Relaxed structures: Mg(0001) on SrF2(111) (fluorite structure)

The metal film is strained to fit the substrate, and the learned potential PET-MAD placed it. DFT then relaxed the substrate's upper half and the film's two nearest planes, with the rest of the film rigid.

The interface (42 F, 48 Mg and 21 Sr atoms), relaxed in r2SCAN+rVV10:
111
Lattice="-10.1882 3.5293 0 -8.1506 -7.0586 0 0 0 30.0939" pbc="T T F"
F -12.219 -4.706 5.5
F -8.144 -4.706 5.5
F -14.257 -1.177 5.5
F -10.181 -1.177 5.5
F -6.106 -1.177 5.5
F -2.031 -1.177 5.5
F -8.144 2.352 5.5
Sr -10.184 -5.882 6.324
Sr -16.297 -2.353 6.324
Sr -12.222 -2.353 6.324
Sr -8.146 -2.353 6.324
Sr -4.071 -2.353 6.324
Sr -10.184 1.176 6.324
Sr -6.109 1.176 6.324
F -18.333 -3.529 7.173
F -14.258 -3.529 7.173
F -10.183 -3.529 7.173
F -6.107 -3.529 7.173
F -12.22 0.001 7.173
F -8.145 0.001 7.173
F -4.07 0.001 7.173
F -10.187 -5.883 8.812
F -16.3 -2.354 8.812
F -12.224 -2.354 8.812
F -8.149 -2.354 8.812
F -4.074 -2.354 8.812
F -10.187 1.176 8.812
F -6.111 1.176 8.812
Sr -14.263 -3.529 9.662
Sr -10.188 -3.529 9.662
Sr -6.113 -3.529 9.662
Sr -12.226 0 9.662
Sr -8.151 0 9.662
Sr -4.075 0 9.662
Sr 0 0 9.662
F -8.166 -4.697 10.526
F -14.274 -1.165 10.488
F -6.114 -1.182 10.522
F -2.021 -1.174 10.536
F -8.127 2.339 10.548
F -12.218 -4.705 10.56
F -10.201 -1.167 10.55
F -18.262 -3.501 12.155
F -14.232 -3.451 12.176
F -6.137 -3.526 12.166
F -10.204 -3.445 12.22
F -8.158 -0.082 12.184
F -4.076 -0.055 12.162
F -12.27 0.006 12.17
Sr -14.287 -1.132 12.929
Sr -8.184 -4.745 12.988
Sr -2.01 -1.155 13.023
Sr -6.116 -1.145 13.005
Sr -8.126 2.332 13.031
Sr -12.226 -4.712 13.051
Sr -10.197 -1.129 13.064
F -10.199 -5.882 13.625
F -6.102 1.186 13.634
F -10.177 1.203 13.653
F -4.16 -2.371 13.998
F -16.213 -2.309 14
F -8.046 -2.511 14.072
F -12.305 -2.104 14.091
Mg -4.434 -2.577 16.028
Mg -15.874 -2.067 16.024
Mg -7.735 -2.968 16.055
Mg -12.621 -1.577 16.079
Mg -8.61 -6.037 16.821
Mg -13.761 -4.391 16.788
Mg -3.519 0.337 16.797
Mg -11.667 1.523 16.807
Mg -10.666 -3.775 16.868
Mg -9.695 -0.781 16.933
Mg -6.57 -0.268 16.851
Mg -8.64 2.132 16.911
Mg -5.97 -3.718 18.915
Mg -14.117 -2.531 19.241
Mg -13.112 0.361 19.269
Mg -12.057 -4.925 19.404
Mg -8.983 -4.294 19.397
Mg -17.116 -3.107 19.385
Mg -11.093 -1.97 19.382
Mg -7.977 -1.408 19.388
Mg -4.897 -0.834 19.386
Mg -1.842 -0.198 19.392
Mg -10.026 0.977 19.435
Mg -6.942 1.542 19.417
Mg -8.657 -6.083 22.004
Mg -13.752 -4.318 22.004
Mg -10.695 -3.73 22.004
Mg -7.639 -3.142 22.004
Mg -4.582 -2.554 22.004
Mg -15.789 -1.965 22.004
Mg -12.733 -1.377 22.004
Mg -9.676 -0.789 22.004
Mg -6.62 -0.201 22.004
Mg -3.563 0.388 22.004
Mg -11.714 1.564 22.004
Mg -8.657 2.152 22.004
Mg -12.053 -4.906 24.567
Mg -8.997 -4.318 24.567
Mg -5.941 -3.73 24.567
Mg -17.148 -3.142 24.567
Mg -14.091 -2.554 24.567
Mg -11.035 -1.965 24.567
Mg -7.978 -1.377 24.567
Mg -4.922 -0.789 24.567
Mg -1.865 -0.201 24.567
Mg -13.072 0.388 24.567
Mg -10.016 0.976 24.567
Mg -6.959 1.564 24.567

The strained film alone (48 Mg atoms), relaxed in r2SCAN+rVV10:
48
Lattice="-10.1882 3.5293 0 -8.1506 -7.0586 0 0 0 30.0939" pbc="T T F"
Mg -7.638 -3.135 16.747
Mg -4.581 -2.558 16.73
Mg -15.799 -1.963 16.735
Mg -12.733 -1.389 16.712
Mg -8.664 -6.085 16.765
Mg -13.758 -4.324 16.772
Mg -10.698 -3.736 16.769
Mg -9.68 -0.783 16.788
Mg -6.62 -0.194 16.77
Mg -3.561 0.388 16.762
Mg -11.711 1.557 16.778
Mg -8.662 2.147 16.785
Mg -12.053 -4.909 19.387
Mg -8.993 -4.312 19.371
Mg -5.938 -3.73 19.384
Mg -17.143 -3.139 19.375
Mg -14.095 -2.552 19.372
Mg -11.043 -1.964 19.377
Mg -7.98 -1.381 19.379
Mg -4.919 -0.797 19.369
Mg -1.863 -0.199 19.387
Mg -13.075 0.384 19.372
Mg -10.015 0.977 19.395
Mg -6.957 1.559 19.391
Mg -8.657 -6.083 22.004
Mg -13.752 -4.318 22.004
Mg -10.695 -3.73 22.004
Mg -7.639 -3.142 22.004
Mg -4.582 -2.554 22.004
Mg -15.789 -1.965 22.004
Mg -12.733 -1.377 22.004
Mg -9.676 -0.789 22.004
Mg -6.62 -0.201 22.004
Mg -3.563 0.388 22.004
Mg -11.714 1.564 22.004
Mg -8.657 2.152 22.004
Mg -12.053 -4.906 24.567
Mg -8.997 -4.318 24.567
Mg -5.941 -3.73 24.567
Mg -17.148 -3.142 24.567
Mg -14.091 -2.554 24.567
Mg -11.035 -1.965 24.567
Mg -7.978 -1.377 24.567
Mg -4.922 -0.789 24.567
Mg -1.865 -0.201 24.567
Mg -13.072 0.388 24.567
Mg -10.016 0.976 24.567
Mg -6.959 1.564 24.567

The substrate's slab alone (42 F and 21 Sr atoms), relaxed in r2SCAN+rVV10:
63
Lattice="-10.1882 3.5293 0 -8.1506 -7.0586 0 0 0 30.0939" pbc="T T F"
F -12.219 -4.706 5.5
F -8.144 -4.706 5.5
F -14.257 -1.177 5.5
F -10.181 -1.177 5.5
F -6.106 -1.177 5.5
F -2.031 -1.177 5.5
F -8.144 2.352 5.5
Sr -10.184 -5.882 6.324
Sr -16.297 -2.353 6.324
Sr -12.222 -2.353 6.324
Sr -8.146 -2.353 6.324
Sr -4.071 -2.353 6.324
Sr -10.184 1.176 6.324
Sr -6.109 1.176 6.324
F -18.333 -3.529 7.173
F -14.258 -3.529 7.173
F -10.183 -3.529 7.173
F -6.107 -3.529 7.173
F -12.22 0.001 7.173
F -8.145 0.001 7.173
F -4.07 0.001 7.173
F -10.187 -5.883 8.812
F -16.3 -2.354 8.812
F -12.224 -2.354 8.812
F -8.149 -2.354 8.812
F -4.074 -2.354 8.812
F -10.187 1.176 8.812
F -6.111 1.176 8.812
Sr -14.263 -3.529 9.662
Sr -10.188 -3.529 9.662
Sr -6.113 -3.529 9.662
Sr -12.226 0 9.662
Sr -8.151 0 9.662
Sr -4.075 0 9.662
Sr 0 0 9.662
F -12.225 -4.706 10.514
F -8.149 -4.706 10.514
F -14.262 -1.176 10.514
F -10.187 -1.176 10.514
F -6.112 -1.176 10.514
F -2.036 -1.176 10.514
F -8.149 2.353 10.514
F -14.262 -3.533 12.153
F -10.187 -3.533 12.153
F -6.111 -3.533 12.153
F -12.224 -0.004 12.153
F -8.149 -0.004 12.153
F -4.074 -0.004 12.153
F -10.187 3.525 12.153
Sr -12.226 -4.708 13.002
Sr -8.151 -4.708 13.002
Sr -14.264 -1.179 13.002
Sr -10.189 -1.179 13.002
Sr -6.114 -1.179 13.002
Sr -2.038 -1.179 13.002
Sr -8.151 2.35 13.002
F -10.188 -5.885 13.824
F -16.301 -2.355 13.824
F -12.226 -2.355 13.824
F -8.15 -2.355 13.824
F -4.075 -2.355 13.824
F -10.188 1.174 13.824
F -6.113 1.174 13.824

The strained film alone (48 Mg atoms), relaxed in r2SCAN+rVV10:
48
Lattice="-10.1882 3.5293 0 -8.1506 -7.0586 0 0 0 30.0939" pbc="T T F"
Mg -8.393 -5.949 15.949
Mg -13.487 -4.184 15.949
Mg -10.431 -3.596 15.949
Mg -7.374 -3.008 15.949
Mg -4.318 -2.42 15.949
Mg -15.525 -1.832 15.949
Mg -12.468 -1.243 15.949
Mg -9.412 -0.655 15.949
Mg -6.356 -0.067 15.949
Mg -3.299 0.521 15.949
Mg -11.45 1.698 15.949
Mg -8.393 2.286 15.949
Mg -11.786 -4.772 18.598
Mg -8.729 -4.183 18.598
Mg -5.673 -3.595 18.598
Mg -16.88 -3.007 18.598
Mg -13.824 -2.419 18.598
Mg -10.767 -1.83 18.598
Mg -7.711 -1.242 18.598
Mg -4.654 -0.654 18.598
Mg -1.598 -0.066 18.598
Mg -12.805 0.523 18.598
Mg -9.748 1.111 18.598
Mg -6.692 1.699 18.598
Mg -8.391 -5.949 21.236
Mg -13.485 -4.185 21.236
Mg -10.428 -3.596 21.236
Mg -7.372 -3.008 21.236
Mg -4.315 -2.42 21.236
Mg -15.522 -1.832 21.236
Mg -12.466 -1.244 21.236
Mg -9.409 -0.655 21.236
Mg -6.353 -0.067 21.236
Mg -3.297 0.521 21.236
Mg -11.447 1.698 21.236
Mg -8.391 2.286 21.236
Mg -11.787 -4.773 23.799
Mg -8.73 -4.185 23.799
Mg -5.674 -3.596 23.799
Mg -16.881 -3.008 23.799
Mg -13.824 -2.42 23.799
Mg -10.768 -1.832 23.799
Mg -7.711 -1.244 23.799
Mg -4.655 -0.655 23.799
Mg -1.599 -0.067 23.799
Mg -12.806 0.521 23.799
Mg -9.749 1.109 23.799
Mg -6.693 1.698 23.799
